Relaxed crystal structures

Mg6TiO8 (Fm-3m), relaxed in r2SCANh:
{"group": "Fm-3m", "cell": {"a": 8.406}, "sites": [["Mg", "24d", 0, 0.25, 0.25], ["Ti", "4a", 0, 0, 0], ["O", "8c", 0.25, 0.25, 0.25], ["O", "24e", 0.2316, 0, 0]]}

MgTiO3 (R-3), relaxed in HSEsol:
{"group": "R-3", "cell": {"a": 5.012, "c": 13.752}, "sites": [["Mg", "6c", 0, 0, 0.1447], ["Ti", "6c", 0, 0, 0.355], ["O", "18f", 0.0181, 0.3732, 0.9204]]}
